Relaxed crystal structures

Zr2TiN3 (Immm), relaxed in r2SCAN+rVV10:
{"group": "Immm", "cell": {"a": 3.164, "b": 4.487, "c": 9.486}, "sites": [["Zr", "4i", 0, 0, 0.3352], ["Ti", "2a", 0, 0, 0], ["N", "2d", 0.5, 0, 0.5], ["N", "4j", 0.5, 0, 0.16]]}

Ti2CS (P63/mmc), relaxed in r2SCAN+rVV10:
{"group": "P6_3/mmc", "cell": {"a": 3.196, "c": 11.194}, "sites": [["Ti", "4f", "1/3", "2/3", 0.5992], ["C", "2a", 0, 0, 0], ["S", "2c", "1/3", "2/3", 0.25]]}

TiP (P63/mmc), relaxed in r2SCAN+rVV10:
{"group": "P6_3/mmc", "cell": {"a": 3.489, "c": 11.665}, "sites": [["Ti", "4f", "1/3", "2/3", 0.6164], ["P", "2a", 0, 0, 0], ["P", "2c", "1/3", "2/3", 0.25]]}

NbC (Fm-3m), no spin, relaxed in r2SCAN+rVV10:
{"group": "Fm-3m", "cell": {"a": 4.476}, "sites": [["Nb", "4a", 0, 0, 0], ["C", "4b", 0.5, 0.5, 0.5]]}

HfN (Fm-3m), no spin, relaxed in r2SCAN+rVV10:
{"group": "Fm-3m", "cell": {"a": 4.514}, "sites": [["Hf", "4a", 0, 0, 0], ["N", "4b", 0.5, 0.5, 0.5]]}

TiAs (P63/mmc), relaxed in r2SCAN+rVV10:
{"group": "P6_3/mmc", "cell": {"a": 3.63, "c": 12.003}, "sites": [["Ti", "4f", "1/3", "2/3", 0.6174], ["As", "2a", 0, 0, 0], ["As", "2c", "1/3", "2/3", 0.25]]}

TiMoC2 (R-3m), relaxed in r2SCAN+rVV10:
{"group": "R-3m", "cell": {"a": 3.048, "c": 15.101}, "sites": [["Ti", "3a", 0, 0, 0], ["Mo", "3b", 0, 0, 0.5], ["C", "6c", 0, 0, 0.2512]]}
